Relaxed structures from a DFT study of interstitial Ni at the Si core of the basal 30° Shockley partial in SiC (P63mc)

They can include metastable forms and reference structures, such as a clean host or a free molecule. Learned potentials proposed many of the starting structures, and made any amorphous part.

The defect in the perfect supercell (C448NiSi448), relaxed in r2SCAN:
897
Lattice="18.6574 -20.1532 -1.5388 18.6574 20.1532 1.5388 0 0 12.3107" pbc="T T T"
Si 17.75 -17.623 0.025
C 17.76 -15.729 0.011
Si 15.986 -15.109 0.004
Si 21.328 -15.102 0.007
C 15.988 -13.222 0.001
C 21.325 -13.218 0.003
Si 14.212 -12.593 0.001
Si 19.546 -12.591 0.001
Si 24.879 -12.593 0.001
C 14.214 -10.699 0
C 19.546 -10.697 0
C 24.878 -10.699 0.001
Si 10.66 -10.077 0
Si 15.991 -10.075 0
Si 21.323 -10.075 0
Si 26.654 -10.077 0
C 10.661 -8.189 0
C 15.992 -8.187 0
C 21.323 -8.186 0
C 26.654 -8.188 0
Si 7.108 -7.56 0
Si 12.438 -7.557 0
Si 17.769 -7.556 0
Si 23.1 -7.556 0
Si 28.43 -7.558 0
C 7.11 -5.666 0
C 12.439 -5.663 0
C 17.769 -5.662 0
C 23.099 -5.662 0
C 28.43 -5.663 0
Si 5.333 -5.045 0
Si 10.662 -5.04 0
Si 15.992 -5.039 0
Si 21.323 -5.038 0
Si 26.653 -5.039 0
Si 31.983 -5.041 0
C 5.335 -3.156 0.001
C 10.663 -3.151 0
C 15.993 -3.15 0
C 21.323 -3.15 0
C 26.652 -3.151 0
C 31.982 -3.152 0.001
Si 3.558 -2.534 0.004
Si 8.887 -2.52 0
Si 14.216 -2.519 0
Si 19.546 -2.519 0
Si 24.875 -2.52 0
Si 30.205 -2.52 0
C 3.571 -0.638 0.015
C 8.888 -0.625 0.001
C 14.217 -0.625 0
C 19.546 -0.625 0
C 24.875 -0.625 0
C 30.203 -0.626 0
C 35.516 -0.638 0.006
Si 5.344 0.001 0.005
Si 10.665 -0.001 0
Si 15.993 -0.001 0
Si 21.322 -0.001 0
Si 26.651 -0.001 0
Si 31.979 -0.002 0.001
Si 18.655 -20.151 1.547
C 18.653 -18.262 1.549
Si 20.432 -17.633 1.547
C 15.096 -15.737 1.541
C 20.433 -15.736 1.539
Si 18.654 -15.109 1.542
C 13.324 -13.225 1.539
C 18.658 -13.221 1.54
C 23.99 -13.225 1.539
Si 16.879 -12.592 1.539
Si 22.214 -12.591 1.541
C 11.549 -10.701 1.539
C 16.88 -10.698 1.539
C 22.213 -10.697 1.54
Si 13.325 -10.076 1.539
Si 18.657 -10.074 1.539
Si 23.99 -10.075 1.539
C 7.996 -8.19 1.539
C 13.326 -8.188 1.539
C 18.657 -8.186 1.539
C 23.988 -8.187 1.539
C 29.319 -8.189 1.539
Si 9.773 -7.558 1.539
Si 15.103 -7.556 1.539
Si 20.434 -7.556 1.539
Si 25.765 -7.557 1.539
C 9.774 -5.664 1.539
C 15.104 -5.662 1.539
C 20.434 -5.662 1.539
C 25.765 -5.662 1.539
C 31.094 -5.664 1.539
Si 7.997 -5.041 1.539
Si 13.327 -5.039 1.539
Si 18.657 -5.038 1.539
Si 23.988 -5.039 1.539
Si 29.318 -5.04 1.539
C 7.999 -3.152 1.539
C 13.328 -3.151 1.539
C 18.657 -3.15 1.539
C 23.987 -3.15 1.539
C 29.317 -3.151 1.539
Si 6.222 -2.522 1.54
Si 11.551 -2.52 1.539
Si 16.881 -2.519 1.539
Si 22.211 -2.519 1.539
Si 27.54 -2.52 1.539
Si 32.869 -2.522 1.54
C 6.227 -0.626 1.542
C 11.553 -0.625 1.539
C 16.881 -0.625 1.539
C 22.21 -0.625 1.539
C 27.539 -0.625 1.539
C 32.864 -0.626 1.542
Si 2.668 -0.003 1.54
Si 8.003 -0.001 1.541
Si 13.329 -0.001 1.539
Si 18.658 -0.001 1.539
Si 23.986 -0.001 1.539
Si 29.315 -0.001 1.539
Si 34.637 0.002 1.546
C 8.006 1.888 1.542
C 13.33 1.887 1.539
C 18.658 1.887 1.539
C 23.986 1.887 1.539
C 29.312 1.887 1.54
C 34.633 1.891 1.549
Si 4.457 2.52 1.542
Si 9.78 2.519 1.541
Si 15.106 2.518 1.539
Si 20.434 2.518 1.539
Si 25.762 2.518 1.539
Si 31.087 2.519 1.541
C 4.445 4.417 1.539
C 9.777 4.414 1.54
C 15.105 4.412 1.539
C 20.434 4.412 1.539
C 25.763 4.413 1.539
C 31.091 4.414 1.539
Si 8.001 5.039 1.54
Si 13.329 5.037 1.539
Si 18.658 5.036 1.539
Si 23.987 5.036 1.539
Si 29.315 5.038 1.539
C 7.998 6.927 1.54
C 13.328 6.925 1.539
C 18.657 6.924 1.539
C 23.987 6.925 1.539
C 29.317 6.926 1.539
Si 11.551 7.557 1.539
Si 16.881 7.555 1.539
Si 22.211 7.555 1.539
Si 27.54 7.557 1.539
C 16.88 9.449 1.539
C 22.211 9.449 1.539
C 11.55 9.451 1.539
C 27.541 9.451 1.539
Si 13.327 10.074 1.539
Si 18.657 10.072 1.539
Si 23.988 10.073 1.539
C 13.326 11.962 1.539
C 18.657 11.959 1.539
C 23.989 11.961 1.539
Si 15.103 12.592 1.539
Si 20.434 12.589 1.539
C 15.102 14.486 1.54
C 20.434 14.482 1.54
Si 18.655 15.102 1.542
C 18.654 16.986 1.544
Si 16.875 17.62 1.54
C 0.894 -0.638 1.557
C 2.68 1.885 1.559
Si 18.625 20.106 1.592
Si 17.764 -17.631 3.078
C 17.765 -15.735 3.078
Si 15.988 -15.113 3.078
Si 21.324 -15.113 3.078
C 15.99 -13.224 3.078
C 21.324 -13.223 3.078
Si 14.213 -12.594 3.078
Si 19.547 -12.59 3.078
Si 24.879 -12.594 3.078
C 14.214 -10.699 3.078
C 19.547 -10.697 3.078
C 24.878 -10.7 3.078
Si 10.66 -10.077 3.078
Si 15.991 -10.075 3.078
Si 21.324 -10.073 3.078
Si 26.654 -10.077 3.078
C 10.661 -8.189 3.078
C 15.992 -8.187 3.078
C 21.323 -8.186 3.078
C 26.654 -8.188 3.078
Si 7.108 -7.559 3.078
Si 12.438 -7.557 3.078
Si 17.769 -7.556 3.078
Si 23.1 -7.556 3.078
Si 28.43 -7.558 3.078
C 7.108 -5.665 3.078
C 12.439 -5.663 3.078
C 17.769 -5.662 3.078
C 23.1 -5.662 3.078
C 28.429 -5.663 3.078
Si 5.331 -5.042 3.078
Si 10.662 -5.04 3.078
Si 15.992 -5.039 3.078
Si 21.323 -5.038 3.078
Si 26.653 -5.039 3.078
Si 31.982 -5.041 3.078
C 5.332 -3.153 3.078
C 10.663 -3.151 3.078
C 15.993 -3.15 3.078
C 21.322 -3.15 3.078
C 26.652 -3.151 3.078
C 31.981 -3.152 3.079
Si 3.555 -2.523 3.078
Si 8.887 -2.521 3.078
Si 14.216 -2.52 3.078
Si 19.546 -2.519 3.078
Si 24.875 -2.52 3.078
Si 30.204 -2.52 3.078
C 3.557 -0.627 3.078
C 8.889 -0.626 3.079
C 14.217 -0.625 3.078
C 19.546 -0.625 3.078
C 24.874 -0.625 3.078
C 30.202 -0.626 3.079
C 35.535 -0.625 3.079
Si 5.335 -0.002 3.079
Si 10.666 -0.001 3.078
Si 15.993 -0.001 3.078
Si 21.322 -0.001 3.078
Si 26.65 -0.001 3.078
Si 31.977 -0.001 3.079
C 5.339 1.887 3.081
C 10.667 1.887 3.079
C 15.994 1.887 3.078
C 21.322 1.887 3.078
C 26.649 1.887 3.078
C 31.973 1.888 3.08
Si 7.115 2.519 3.079
Si 12.443 2.518 3.078
Si 17.77 2.518 3.078
Si 23.098 2.518 3.078
Si 28.425 2.519 3.078
Si 33.748 2.521 3.082
C 7.111 4.414 3.078
C 12.441 4.413 3.078
C 17.77 4.412 3.078
C 23.099 4.412 3.078
C 28.427 4.413 3.078
Si 5.334 5.039 3.079
Si 10.665 5.037 3.078
Si 15.993 5.036 3.078
Si 21.322 5.036 3.078
Si 26.651 5.037 3.078
Si 31.979 5.039 3.079
C 10.663 6.926 3.078
C 15.993 6.924 3.078
C 21.322 6.924 3.078
C 26.652 6.925 3.078
Si 8.887 7.558 3.078
Si 14.216 7.556 3.078
Si 19.546 7.555 3.078
Si 24.875 7.556 3.078
Si 30.205 7.558 3.078
C 14.215 9.45 3.078
C 19.546 9.449 3.078
C 24.876 9.45 3.078
C 8.885 9.453 3.078
Si 10.662 10.075 3.078
Si 15.992 10.072 3.078
Si 21.323 10.072 3.078
Si 26.653 10.075 3.078
C 15.991 11.96 3.078
C 21.323 11.96 3.078
Si 12.438 12.594 3.078
Si 17.768 12.589 3.079
Si 23.1 12.591 3.078
C 17.766 14.482 3.08
C 23.101 14.486 3.078
Si 15.99 15.108 3.079
Si 21.323 15.106 3.078
C 15.988 16.997 3.08
C 21.324 16.993 3.08
Si 19.547 17.619 3.081
Si 18.655 -20.151 4.609
C 18.653 -18.262 4.607
Si 20.432 -17.633 4.608
C 15.096 -15.737 4.615
C 20.433 -15.736 4.616
Si 18.654 -15.109 4.613
C 13.324 -13.225 4.617
C 18.658 -13.221 4.615
C 23.99 -13.225 4.616
Si 16.879 -12.592 4.616
Si 22.214 -12.591 4.615
C 11.549 -10.701 4.617
C 16.88 -10.698 4.617
C 22.213 -10.697 4.616
Si 13.325 -10.076 4.617
Si 18.657 -10.074 4.617
Si 23.989 -10.075 4.616
C 7.996 -8.19 4.617
C 13.326 -8.188 4.617
C 18.657 -8.186 4.617
C 23.988 -8.187 4.617
C 29.318 -8.189 4.617
Si 9.773 -7.558 4.617
Si 15.103 -7.557 4.617
Si 20.434 -7.556 4.617
Si 25.765 -7.557 4.617
C 9.774 -5.664 4.617
C 15.104 -5.662 4.617
C 20.434 -5.662 4.617
C 25.765 -5.663 4.617
C 31.094 -5.665 4.617
Si 7.997 -5.04 4.617
Si 13.327 -5.039 4.617
Si 18.657 -5.038 4.617
Si 23.988 -5.039 4.617
Si 29.317 -5.04 4.617
C 7.998 -3.152 4.617
C 13.328 -3.151 4.617
C 18.658 -3.15 4.617
C 23.987 -3.15 4.617
C 29.316 -3.151 4.617
Si 6.221 -2.521 4.617
Si 11.552 -2.52 4.617
Si 16.881 -2.519 4.617
Si 22.21 -2.519 4.617
Si 27.54 -2.52 4.617
Si 32.87 -2.521 4.617
C 0.889 -0.627 4.617
C 6.223 -0.626 4.617
C 11.554 -0.625 4.617
C 16.881 -0.625 4.617
C 22.21 -0.625 4.617
C 27.538 -0.625 4.617
C 32.868 -0.625 4.617
Si 2.667 -0.002 4.617
Si 8.001 -0.002 4.617
Si 13.329 -0.001 4.617
Si 18.658 -0.001 4.617
Si 23.986 -0.001 4.617
Si 29.313 -0.001 4.617
Si 34.645 0 4.617
C 2.668 1.888 4.617
C 8.003 1.887 4.617
C 13.331 1.887 4.617
C 18.658 1.887 4.617
C 23.986 1.887 4.617
C 29.311 1.888 4.617
C 34.642 1.89 4.617
Si 4.446 2.519 4.617
Si 9.779 2.519 4.617
Si 15.106 2.518 4.617
Si 20.434 2.518 4.617
Si 25.762 2.518 4.617
Si 31.085 2.52 4.617
C 4.444 4.415 4.617
C 9.776 4.413 4.617
C 15.105 4.412 4.617
C 20.434 4.412 4.617
C 25.763 4.413 4.617
C 31.09 4.415 4.617
Si 8 5.038 4.617
Si 13.329 5.037 4.617
Si 18.658 5.036 4.617
Si 23.987 5.036 4.617
Si 29.314 5.038 4.617
C 7.998 6.927 4.617
C 13.328 6.925 4.617
C 18.657 6.924 4.617
C 23.987 6.925 4.617
C 29.316 6.927 4.617
Si 11.551 7.557 4.617
Si 16.881 7.555 4.617
Si 22.211 7.555 4.617
Si 27.54 7.557 4.617
C 16.88 9.449 4.617
C 22.211 9.449 4.617
C 11.55 9.451 4.617
C 27.541 9.451 4.617
Si 13.327 10.074 4.617
Si 18.657 10.072 4.617
Si 23.988 10.073 4.617
C 13.326 11.963 4.617
C 18.657 11.959 4.617
C 23.988 11.962 4.617
Si 15.103 12.592 4.617
Si 20.434 12.591 4.617
C 15.101 14.487 4.618
C 20.434 14.485 4.617
Si 18.655 15.108 4.618
C 18.655 16.996 4.619
Si 16.879 17.631 4.617
Si 17.75 -17.623 6.131
C 17.76 -15.729 6.145
Si 21.328 -15.102 6.149
Si 15.986 -15.11 6.152
C 15.988 -13.222 6.155
C 21.325 -13.218 6.153
Si 14.212 -12.593 6.155
Si 19.546 -12.591 6.154
Si 24.879 -12.593 6.154
C 14.214 -10.699 6.155
C 19.546 -10.697 6.155
C 24.878 -10.699 6.155
Si 10.66 -10.077 6.155
Si 15.991 -10.075 6.155
Si 21.323 -10.075 6.155
Si 26.654 -10.077 6.155
C 10.661 -8.189 6.155
C 15.992 -8.187 6.155
C 21.323 -8.186 6.155
C 26.654 -8.188 6.155
Si 7.108 -7.559 6.155
Si 12.438 -7.557 6.155
Si 17.769 -7.556 6.156
Si 23.1 -7.556 6.155
Si 28.43 -7.558 6.155
C 7.108 -5.665 6.155
C 12.439 -5.663 6.155
C 17.769 -5.662 6.155
C 23.099 -5.662 6.155
C 28.429 -5.663 6.156
Si 5.332 -5.042 6.155
Si 10.662 -5.04 6.155
Si 15.992 -5.039 6.155
Si 21.323 -5.038 6.155
Si 26.653 -5.039 6.156
Si 31.982 -5.041 6.155
C 5.332 -3.153 6.155
C 10.663 -3.151 6.155
C 15.993 -3.15 6.155
C 21.323 -3.15 6.155
C 26.652 -3.151 6.156
C 31.981 -3.152 6.155
Si 3.555 -2.523 6.155
Si 8.887 -2.521 6.155
Si 14.216 -2.52 6.156
Si 19.546 -2.519 6.155
Si 24.875 -2.52 6.155
Si 30.204 -2.52 6.155
C 3.557 -0.627 6.155
C 8.889 -0.626 6.154
C 14.217 -0.625 6.156
C 19.546 -0.625 6.155
C 24.874 -0.625 6.155
C 30.202 -0.626 6.155
C 35.535 -0.625 6.155
Si 5.335 -0.002 6.155
Si 10.666 -0.001 6.155
Si 15.993 -0.001 6.156
Si 21.322 -0.001 6.155
Si 26.65 -0.001 6.156
Si 31.977 -0.001 6.154
C 5.339 1.888 6.152
C 10.667 1.887 6.155
C 15.994 1.887 6.155
C 21.322 1.887 6.155
C 26.649 1.887 6.156
C 31.973 1.888 6.153
Si 7.115 2.519 6.154
Si 12.443 2.518 6.155
Si 17.77 2.518 6.155
Si 23.098 2.518 6.155
Si 28.425 2.519 6.155
Si 33.748 2.521 6.151
C 7.111 4.414 6.155
C 12.441 4.413 6.155
C 17.77 4.412 6.155
C 23.099 4.412 6.155
C 28.427 4.413 6.156
Si 5.334 5.039 6.155
Si 10.665 5.037 6.155
Si 15.993 5.036 6.155
Si 21.322 5.036 6.155
Si 26.651 5.037 6.156
Si 31.979 5.039 6.155
C 10.663 6.926 6.155
C 15.993 6.924 6.155
C 21.322 6.924 6.155
C 26.652 6.925 6.155
Si 8.887 7.558 6.155
Si 14.216 7.556 6.155
Si 19.546 7.554 6.155
Si 24.875 7.556 6.155
Si 30.205 7.558 6.155
C 19.546 9.448 6.155
C 8.885 9.452 6.155
C 14.215 9.45 6.155
C 24.876 9.45 6.155
Si 10.662 10.075 6.155
Si 15.992 10.073 6.155
Si 21.323 10.072 6.155
Si 26.653 10.075 6.155
C 15.991 11.961 6.155
C 21.323 11.961 6.155
Si 12.438 12.594 6.155
Si 17.768 12.591 6.155
Si 23.1 12.593 6.155
C 17.767 14.485 6.155
C 23.1 14.488 6.155
Si 15.99 15.111 6.155
Si 21.322 15.11 6.155
C 15.99 17 6.155
C 21.323 17 6.155
Si 19.545 17.63 6.155
C 18.609 -18.233 7.614
Si 20.469 -17.586 7.638
C 15.1 -15.736 7.693
C 20.437 -15.714 7.69
Si 18.651 -15.11 7.686
C 13.324 -13.225 7.694
C 18.656 -13.222 7.692
C 23.991 -13.222 7.693
Si 16.878 -12.591 7.693
Si 22.214 -12.591 7.694
C 11.549 -10.701 7.694
C 16.88 -10.697 7.694
C 22.212 -10.698 7.694
Si 13.325 -10.075 7.694
Si 18.657 -10.075 7.694
Si 23.989 -10.075 7.694
C 7.996 -8.19 7.694
C 13.326 -8.187 7.694
C 18.657 -8.187 7.694
C 23.988 -8.187 7.694
C 29.318 -8.189 7.694
Si 9.773 -7.558 7.694
Si 15.103 -7.556 7.694
Si 20.434 -7.556 7.694
Si 25.765 -7.557 7.694
C 9.774 -5.664 7.694
C 15.104 -5.662 7.694
C 20.434 -5.662 7.694
C 25.765 -5.663 7.694
C 31.094 -5.664 7.694
Si 7.997 -5.041 7.694
Si 13.327 -5.039 7.694
Si 18.657 -5.039 7.694
Si 23.988 -5.039 7.694
Si 29.318 -5.04 7.694
C 7.999 -3.152 7.694
C 13.328 -3.151 7.694
C 18.658 -3.15 7.694
C 23.987 -3.15 7.694
C 29.317 -3.151 7.694
Si 6.222 -2.522 7.694
Si 11.551 -2.52 7.694
Si 16.881 -2.519 7.694
Si 22.211 -2.519 7.694
Si 27.54 -2.52 7.694
Si 32.869 -2.522 7.693
C 0.894 -0.638 7.676
C 6.227 -0.626 7.691
C 11.553 -0.625 7.694
C 16.881 -0.625 7.694
C 22.21 -0.625 7.694
C 27.539 -0.625 7.694
C 32.864 -0.626 7.692
Si 2.668 -0.003 7.693
Si 8.003 -0.001 7.692
Si 13.329 -0.001 7.694
Si 18.658 -0.001 7.694
Si 23.986 -0.001 7.694
Si 29.315 -0.001 7.694
Si 34.637 0.002 7.688
C 2.68 1.885 7.674
C 8.006 1.888 7.691
C 13.33 1.887 7.694
C 18.658 1.887 7.694
C 23.986 1.887 7.694
C 29.312 1.887 7.694
C 34.633 1.891 7.684
Si 4.457 2.52 7.691
Si 9.78 2.519 7.693
Si 15.106 2.518 7.694
Si 20.434 2.518 7.694
Si 25.762 2.518 7.694
Si 31.087 2.519 7.693
C 4.445 4.417 7.694
C 9.777 4.414 7.693
C 15.105 4.412 7.694
C 20.434 4.412 7.694
C 25.763 4.413 7.694
C 31.091 4.414 7.694
Si 8.001 5.039 7.693
Si 13.329 5.037 7.694
Si 18.658 5.036 7.694
Si 23.987 5.036 7.694
Si 29.315 5.038 7.694
C 7.998 6.927 7.694
C 13.328 6.925 7.694
C 18.657 6.924 7.694
C 23.987 6.925 7.694
C 29.317 6.926 7.694
Si 11.551 7.557 7.694
Si 16.881 7.555 7.694
Si 22.211 7.555 7.694
Si 27.54 7.557 7.694
C 16.88 9.449 7.694
C 22.211 9.449 7.694
C 11.55 9.451 7.694
C 27.541 9.451 7.694
Si 13.327 10.074 7.694
Si 18.657 10.072 7.694
Si 23.988 10.073 7.694
C 13.326 11.963 7.694
C 18.657 11.959 7.694
C 23.988 11.962 7.694
Si 15.103 12.592 7.694
Si 20.434 12.591 7.694
C 15.101 14.486 7.693
C 20.434 14.485 7.694
Si 18.655 15.108 7.693
C 18.655 16.996 7.692
Si 16.879 17.631 7.694
Ni 19.549 -18.873 9.233
Si 17.7 -17.586 9.233
C 17.762 -15.714 9.233
Si 15.982 -15.103 9.233
Si 21.334 -15.11 9.233
C 15.987 -13.218 9.233
C 21.326 -13.222 9.233
Si 14.211 -12.591 9.233
Si 19.546 -12.594 9.233
Si 24.879 -12.593 9.233
C 14.213 -10.698 9.233
C 19.546 -10.699 9.233
C 24.878 -10.699 9.233
Si 10.66 -10.077 9.233
Si 15.991 -10.075 9.233
Si 21.323 -10.075 9.233
Si 26.654 -10.077 9.233
C 10.661 -8.189 9.233
C 15.992 -8.187 9.233
C 21.323 -8.187 9.233
C 26.654 -8.188 9.233
Si 7.108 -7.56 9.233
Si 12.438 -7.557 9.233
Si 17.769 -7.556 9.233
Si 23.1 -7.557 9.233
Si 28.43 -7.558 9.233
C 7.11 -5.666 9.233
C 12.439 -5.663 9.233
C 17.769 -5.662 9.233
C 23.099 -5.662 9.233
C 28.43 -5.663 9.233
Si 5.333 -5.045 9.233
Si 10.662 -5.04 9.233
Si 15.992 -5.039 9.233
Si 21.323 -5.039 9.233
Si 26.653 -5.039 9.233
Si 31.983 -5.041 9.233
C 5.335 -3.156 9.232
C 10.663 -3.151 9.233
C 15.993 -3.15 9.233
C 21.323 -3.15 9.233
C 26.652 -3.151 9.233
C 31.982 -3.152 9.233
Si 3.558 -2.534 9.229
Si 8.887 -2.52 9.233
Si 14.216 -2.52 9.233
Si 19.546 -2.519 9.233
Si 24.875 -2.52 9.233
Si 30.205 -2.52 9.233
C 3.571 -0.638 9.219
C 8.888 -0.625 9.233
C 14.217 -0.625 9.233
C 19.546 -0.625 9.233
C 24.875 -0.625 9.233
C 30.203 -0.626 9.233
C 35.516 -0.638 9.228
Si 5.344 0.001 9.229
Si 10.665 -0.001 9.233
Si 15.993 -0.001 9.233
Si 21.322 -0.001 9.233
Si 26.651 -0.001 9.233
Si 31.979 -0.002 9.232
C 5.35 1.89 9.227
C 10.666 1.888 9.233
C 15.993 1.887 9.233
C 21.322 1.887 9.233
C 26.65 1.887 9.233
C 31.974 1.888 9.231
Si 7.121 2.52 9.229
Si 12.442 2.518 9.233
Si 17.77 2.518 9.233
Si 23.098 2.518 9.233
Si 28.426 2.519 9.233
Si 33.748 2.52 9.225
C 7.115 4.416 9.232
C 12.441 4.413 9.233
C 17.77 4.412 9.233
C 23.099 4.412 9.233
C 28.428 4.413 9.233
Si 5.339 5.043 9.232
Si 10.665 5.037 9.233
Si 15.993 5.036 9.233
Si 21.322 5.036 9.233
Si 26.651 5.037 9.233
Si 31.98 5.039 9.233
C 10.663 6.926 9.233
C 15.992 6.924 9.233
C 21.322 6.924 9.233
C 26.652 6.925 9.233
Si 8.886 7.558 9.233
Si 14.216 7.556 9.233
Si 19.546 7.555 9.233
Si 24.876 7.556 9.233
Si 30.205 7.558 9.233
C 14.215 9.45 9.233
C 19.546 9.449 9.233
C 24.876 9.45 9.233
C 8.885 9.452 9.233
Si 10.662 10.075 9.233
Si 15.992 10.072 9.233
Si 21.323 10.072 9.233
Si 26.653 10.074 9.233
C 15.991 11.96 9.233
C 21.323 11.96 9.232
Si 12.438 12.594 9.233
Si 17.768 12.589 9.232
Si 23.1 12.591 9.233
C 17.766 14.482 9.23
C 23.101 14.486 9.233
Si 15.99 15.108 9.231
Si 21.323 15.106 9.232
C 15.988 16.997 9.231
C 21.324 16.993 9.231
Si 19.547 17.619 9.229
Si 18.625 20.106 10.719
Si 20.469 -17.586 10.829
C 15.1 -15.736 10.773
C 20.437 -15.714 10.776
Si 18.651 -15.11 10.781
C 13.324 -13.225 10.772
C 18.656 -13.222 10.774
C 23.991 -13.222 10.774
Si 16.878 -12.591 10.773
Si 22.214 -12.591 10.772
C 11.548 -10.701 10.772
C 16.88 -10.697 10.772
C 22.212 -10.698 10.772
Si 13.325 -10.075 10.772
Si 18.657 -10.075 10.772
Si 23.989 -10.075 10.772
C 7.996 -8.191 10.772
C 13.326 -8.187 10.772
C 18.657 -8.187 10.772
C 23.988 -8.187 10.772
C 29.319 -8.189 10.772
Si 9.773 -7.558 10.772
Si 15.103 -7.556 10.772
Si 20.434 -7.556 10.772
Si 25.765 -7.557 10.772
C 9.774 -5.664 10.772
C 15.104 -5.662 10.772
C 20.434 -5.662 10.772
C 25.765 -5.663 10.772
C 31.095 -5.664 10.772
Si 7.998 -5.041 10.772
Si 13.327 -5.039 10.772
Si 18.657 -5.039 10.772
Si 23.988 -5.039 10.772
Si 29.318 -5.04 10.772
C 7.998 -3.152 10.772
C 13.328 -3.151 10.772
C 18.657 -3.15 10.772
C 23.987 -3.15 10.772
C 29.317 -3.151 10.772
Si 6.221 -2.522 10.772
Si 11.551 -2.52 10.772
Si 16.881 -2.519 10.772
Si 22.211 -2.519 10.772
Si 27.54 -2.52 10.772
Si 32.869 -2.522 10.772
C 0.888 -0.718 10.772
C 6.224 -0.626 10.772
C 11.552 -0.625 10.772
C 16.881 -0.625 10.772
C 22.21 -0.625 10.772
C 27.539 -0.625 10.772
C 32.868 -0.626 10.772
Si 2.73 -0.047 10.772
Si 8.001 -0.001 10.772
Si 13.329 -0.001 10.772
Si 18.658 -0.001 10.772
Si 23.987 -0.001 10.772
Si 29.315 -0.001 10.772
Si 34.645 -0.003 10.772
C 2.763 1.921 10.772
C 8.004 1.889 10.772
C 13.329 1.887 10.772
C 18.658 1.887 10.772
C 23.986 1.887 10.772
C 29.314 1.887 10.772
C 34.621 1.885 10.772
Si 4.478 2.53 10.772
Si 9.779 2.519 10.772
Si 15.106 2.518 10.772
Si 20.434 2.518 10.772
Si 25.762 2.518 10.772
Si 31.09 2.519 10.772
C 4.458 4.424 10.772
C 9.777 4.414 10.772
C 15.105 4.413 10.772
C 20.434 4.412 10.772
C 25.763 4.413 10.772
C 31.093 4.414 10.772
Si 8.001 5.039 10.772
Si 13.329 5.037 10.772
Si 18.658 5.036 10.772
Si 23.987 5.036 10.772
Si 29.316 5.037 10.772
C 7.998 6.927 10.772
C 13.328 6.925 10.772
C 18.657 6.924 10.772
C 23.987 6.925 10.772
C 29.317 6.926 10.772
Si 11.551 7.557 10.772
Si 16.881 7.555 10.772
Si 22.211 7.555 10.772
Si 27.54 7.557 10.772
C 16.88 9.449 10.772
C 22.211 9.449 10.772
C 11.55 9.451 10.772
C 27.541 9.451 10.772
Si 13.327 10.074 10.772
Si 18.657 10.072 10.772
Si 23.988 10.073 10.772
C 13.326 11.962 10.772
C 18.657 11.959 10.771
C 23.989 11.96 10.771
Si 15.103 12.591 10.772
Si 20.434 12.589 10.772
C 15.102 14.486 10.771
C 20.434 14.482 10.771
Si 18.655 15.102 10.769
C 18.654 16.986 10.767
Si 16.875 17.62 10.771
C 18.609 -18.233 10.852
C 5.35 1.89 12.316
C 10.666 1.888 12.311
C 15.993 1.887 12.311
C 21.322 1.887 12.311
C 26.65 1.887 12.311
C 31.974 1.888 12.313
Si 7.121 2.52 12.315
Si 12.442 2.518 12.311
Si 17.77 2.518 12.311
Si 23.098 2.518 12.311
Si 28.426 2.519 12.311
Si 33.748 2.52 12.319
C 7.115 4.416 12.312
C 12.441 4.413 12.311
C 17.77 4.412 12.311
C 23.099 4.412 12.311
C 28.428 4.413 12.311
Si 5.339 5.043 12.312
Si 10.665 5.037 12.311
Si 15.993 5.036 12.311
Si 21.322 5.036 12.311
Si 26.651 5.037 12.311
Si 31.98 5.039 12.311
C 10.663 6.926 12.311
C 15.992 6.924 12.311
C 21.322 6.924 12.311
C 26.652 6.925 12.311
Si 8.886 7.558 12.311
Si 14.216 7.556 12.311
Si 19.546 7.554 12.311
Si 24.875 7.555 12.311
Si 30.205 7.558 12.311
C 14.215 9.45 12.311
C 19.546 9.448 12.311
C 24.876 9.45 12.311
C 8.885 9.452 12.311
Si 10.662 10.075 12.311
Si 15.992 10.072 12.311
Si 21.323 10.072 12.311
Si 26.653 10.074 12.311
C 15.991 11.96 12.311
C 21.323 11.959 12.311
Si 12.438 12.594 12.311
Si 17.768 12.589 12.311
Si 23.101 12.589 12.311
C 17.767 14.482 12.311
C 23.104 14.482 12.311
Si 15.99 15.106 12.311
Si 21.327 15.102 12.311
C 15.988 16.994 12.311
C 21.329 16.986 12.311
Si 19.546 17.599 12.311
